Relaxed surfaces of FeNi3GaGe3 (Pm)

Miller indices refer to the conventional cell with roughly a = 5.4 Å, b = 3.2 Å, c = 6.0 Å, beta = 90.2°. A slab's termination, or an adsorbate's site, needn't be the most stable one. Unless it was free, the lattice is the bulk crystal's, which may come from another functional.

A (11-1) slab (10 Fe, 10 Ga, 30 Ge and 30 Ni atoms), relaxed in PBEsol with the first 24 atoms held:
80
Lattice="6.3343 0 0 3.0995 13.1292 0 0 0 26.3993" pbc="T T F"
Ga 3.822 3.256 11.042
Ga 8.539 9.82 11.042
Ni 1.555 2.827 11.819
Ni 6.272 9.391 11.819
Ni 7.043 5.497 12.077
Ni 5.426 12.062 12.077
Ge 4.783 5.043 12.87
Ge 3.165 11.607 12.87
Fe 4.718 0.145 13.055
Fe 3.101 6.71 13.055
Ge 6.183 1.919 13.177
Ge 4.566 8.484 13.177
Ge 2.497 0.993 13.272
Ge 7.214 7.557 13.272
Ni 3.974 2.763 13.403
Ni 2.356 9.327 13.403
Ga 2.212 4.412 13.545
Ga 6.929 10.977 13.545
Ni 6.28 3.983 14.322
Ni 4.662 10.548 14.322
Ni 0.716 0.089 14.581
Ni 5.433 6.654 14.581
Ge 3.173 6.199 15.374
Ge 7.89 12.764 15.374
Ge 4.468 5.666 7.748
Ge 9.184 12.231 7.748
Ge 2.061 2.857 7.96
Ge 1.96 6.065 7.975
Ge 6.778 9.421 7.96
Ge 6.677 12.63 7.975
Fe 6.591 4.448 8.057
Fe 4.973 11.013 8.057
Ni 1.46 0.541 8.206
Ni 6.177 7.106 8.206
Ga 5.804 1.799 8.384
Ga 4.186 8.364 8.384
Ni 4.377 3.605 8.706
Ni 2.759 10.17 8.706
Ni 3.46 1.512 9.322
Ni 8.177 8.077 9.322
Ni 2.284 4.407 9.724
Ni 7.001 10.971 9.724
Ge 6.408 3.89 10.356
Fe 4.734 5.57 10.402
Ge 4.79 10.454 10.356
Fe 3.117 12.135 10.402
Ge 1.531 0.785 10.576
Ge 6.248 7.35 10.576
Ge 2.529 6.403 10.823
Ge 7.246 12.968 10.823
Ni 5.626 1.633 10.884
Ni 4.009 8.198 10.884
Ge 4.393 3.2 15.545
Ge 2.776 9.764 15.545
Fe 2.987 1.309 15.673
Fe 7.704 7.874 15.673
Ge 0.719 2.187 15.835
Ge 5.436 8.752 15.835
Ni 2.23 3.981 16.118
Ni 6.947 10.545 16.118
Ga 6.752 5.549 16.158
Ga 5.135 12.114 16.158
Ni 4.53 4.928 17
Ni 2.912 11.493 17
Ni 4.871 2.007 17.426
Ni 3.254 8.571 17.425
Ni 2.449 6.238 17.529
Ni 7.166 12.803 17.529
Fe 0.819 2.734 18.135
Fe 5.536 9.299 18.135
Ga 6.395 0.374 18.216
Ge 2.62 1.265 18.203
Ga 4.778 6.939 18.216
Ge 7.337 7.829 18.203
Ni 6.67 5.354 18.503
Ni 5.053 11.918 18.503
Ge 2.586 4.205 18.61
Ge 7.303 10.77 18.61
Ge 5.11 3.727 19.038
Ge 3.493 10.292 19.038

A (011) slab (8 Fe, 8 Ga, 24 Ge and 24 Ni atoms), relaxed in PBEsol with the first 24 atoms held:
64
Lattice="5.4705 0 0 -0.0175 13.5218 0 0 0 24.4075" pbc="T T F"
Ni 0.063 0.231 10.617
Ni 2.685 3.663 10.645
Ni 0.054 6.992 10.617
Ni 2.676 10.424 10.645
Ni 2.733 0.868 10.959
Fe 5.455 4.272 10.972
Ni 2.724 7.629 10.959
Fe 5.446 11.033 10.972
Ge 0.999 2.252 11.701
Ge 1.68 5.646 11.708
Ge 0.991 9.013 11.701
Ge 1.671 12.407 11.708
Ga 4.426 0.744 12.704
Ge 3.814 4.116 12.699
Ga 4.417 7.505 12.704
Ge 3.806 10.877 12.699
Ni 0.054 5.483 13.432
Ni 0.045 12.244 13.432
Ni 2.685 2.155 13.46
Ni 2.676 8.916 13.46
Fe 5.455 2.764 13.786
Ni 2.724 6.12 13.773
Fe 5.446 9.525 13.786
Ni 2.715 12.881 13.773
Ge 3.776 0.403 7.27
Ga 4.419 3.801 7.347
Ge 3.767 7.164 7.27
Ga 4.41 10.562 7.347
Ni 0.018 1.759 7.896
Ni 0.009 8.519 7.896
Ni 2.678 5.199 7.976
Ni 2.669 11.96 7.976
Ni 2.763 2.37 8.147
Ni 2.754 9.13 8.147
Fe 5.383 5.801 8.228
Fe 5.374 12.561 8.228
Ge 1.651 0.431 8.831
Ge 1.039 3.774 8.825
Ge 1.642 7.192 8.831
Ge 1.031 10.534 8.825
Ga 4.421 2.254 9.946
Ga 4.412 9.015 9.946
Ge 3.799 5.653 9.971
Ge 3.791 12.414 9.971
Ge 1.006 0.74 14.484
Ge 1.687 4.12 14.485
Ge 0.997 7.501 14.484
Ge 1.678 10.881 14.485
Ge 3.825 2.593 15.585
Ga 4.398 5.956 15.552
Ge 3.816 9.354 15.585
Ga 4.389 12.717 15.552
Ni 2.676 0.621 16.227
Ni 2.667 7.382 16.227
Ni 0.102 3.951 16.256
Ni 0.094 10.712 16.256
Ni 2.72 4.587 16.506
Ni 2.711 11.348 16.506
Fe 0.015 1.242 16.559
Fe 0.006 8.003 16.559
Ge 1.001 5.99 17.112
Ge 0.992 12.751 17.112
Ge 1.742 2.584 17.226
Ge 1.733 9.345 17.226

A (101) slab (6 Fe, 6 Ga, 18 Ge and 18 Ni atoms), relaxed in PBEsol with the first 20 atoms held:
48
Lattice="3.1933 0 0 0 16.1907 0 0 0 25.2462" pbc="T T F"
Ge 0 0.814 10.122
Ge 0 8.91 10.122
Ge 1.597 2.907 11.097
Ge 1.597 11.003 11.097
Ge 1.597 6.261 11.621
Ge 1.597 14.356 11.621
Ni 1.597 0.495 11.834
Fe 0 4.517 11.845
Ni 1.597 8.591 11.834
Fe 0 12.612 11.845
Ni 1.597 2.923 13.406
Ni 0 6.853 13.366
Ni 1.597 11.018 13.406
Ni 0 14.948 13.366
Ga 0 1.114 13.564
Ga 0 9.21 13.564
Ge 0 4.517 14.149
Ge 0 12.612 14.149
Ge 1.597 6.61 15.124
Ge 1.597 14.705 15.124
Ge 1.597 6.913 7.135
Ge 1.597 15.008 7.135
Ge 1.597 2.409 7.654
Ge 1.597 10.504 7.654
Fe 0 0.618 7.76
Fe 0 8.714 7.76
Ni 1.597 4.719 7.966
Ni 1.597 12.814 7.966
Ni 0 3.113 9.329
Ni 0 11.208 9.329
Ni 1.597 7.318 9.424
Ni 1.597 15.413 9.424
Ga 0 5.489 9.532
Ga 0 13.584 9.532
Ge 1.597 1.891 15.646
Ge 1.597 9.987 15.646
Fe 0 0.12 15.872
Ni 1.597 4.233 15.881
Fe 0 8.215 15.872
Ni 1.597 12.328 15.881
Ni 0 2.625 17.187
Ni 0 10.72 17.187
Ga 0 5.038 17.517
Ni 1.597 6.866 17.471
Ga 0 13.133 17.517
Ni 1.597 14.961 17.471
Ge 0 0.473 18.173
Ge 0 8.568 18.173

A (111) slab (10 Fe, 10 Ga, 30 Ge and 30 Ni atoms), relaxed in PBEsol with the first 24 atoms held:
80
Lattice="6.3343 0 0 -3.1298 13.1367 0 0 0 26.3691" pbc="T T F"
Ge 1.451 5.456 11.004
Ge 3.053 12.024 11.004
Ni -0.758 5.829 11.793
Ni 0.844 12.397 11.793
Fe 4.711 3.241 12.074
Fe -0.021 9.809 12.074
Ge 2.489 3.624 12.86
Ge -2.243 10.192 12.86
Ni 0.709 2.042 13.019
Ni 2.311 8.61 13.019
Ga 2.212 0.221 13.142
Ga 3.815 6.789 13.142
Ge 4.783 1.143 13.186
Ge 0.051 7.711 13.186
Ni 1.548 5.919 13.318
Ni 3.15 12.487 13.318
Ge -0.159 4.296 13.506
Ge 1.444 10.864 13.506
Ni 3.966 4.669 14.295
Ni -0.766 11.238 14.295
Fe 3.101 2.081 14.576
Fe -1.631 8.649 14.576
Ge 0.879 2.464 15.363
Ge 2.482 9.033 15.363
Fe 1.26 5.303 7.642
Fe 2.862 11.872 7.642
Ge -0.981 5.935 7.846
Ge 0.622 12.503 7.846
Ge 1.639 3.087 8.088
Ge 3.241 9.655 8.088
Ni 3.674 4.29 8.229
Ni -1.058 10.858 8.229
Ga 5.264 2.537 8.282
Ga 0.532 9.105 8.282
Ge 1.319 0.187 8.356
Ge 2.921 6.756 8.356
Ni 3.184 1.538 8.473
Ni -1.548 8.106 8.473
Ni 5.448 0.394 9.319
Ni 0.716 6.962 9.319
Fe 0.029 4.359 9.422
Fe 1.631 10.927 9.422
Ge 4.082 4.824 10.407
Ge -0.65 11.392 10.407
Ni 2.295 3.224 10.492
Ni 3.897 9.792 10.492
Ga 3.793 1.408 10.745
Ge 0.07 2.299 10.718
Ga -0.939 7.977 10.745
Ge 1.672 8.868 10.718
Ni 1.558 0.509 10.76
Ni 3.161 7.078 10.76
Ni 5.423 0.863 15.573
Ga 2.203 5.622 15.639
Ge -1.556 6.534 15.615
Ni 0.691 7.431 15.573
Ga -2.529 12.19 15.639
Ge 0.046 13.103 15.615
Ni -0.051 4.74 15.814
Ni 1.551 11.308 15.814
Ge 4.582 3.098 15.991
Ge -0.15 9.666 15.991
Ni 2.356 3.513 16.866
Ni -2.376 10.081 16.866
Fe 1.561 0.963 17.097
Fe 3.164 7.531 17.097
Ni -0.921 6.368 17.863
Ni 0.681 12.936 17.863
Ge 5.678 1.159 18.008
Ge 0.946 7.728 18.008
Ge 3.334 5.374 18.085
Ge -1.398 11.942 18.085
Ni 4.907 3.629 18.196
Ga 0.701 4.799 18.207
Ni 0.175 10.197 18.196
Ga 2.303 11.368 18.207
Ge 3.186 1.988 18.552
Ge -1.546 8.556 18.552
Ni 0.926 2.586 18.777
Ni 2.528 9.155 18.777
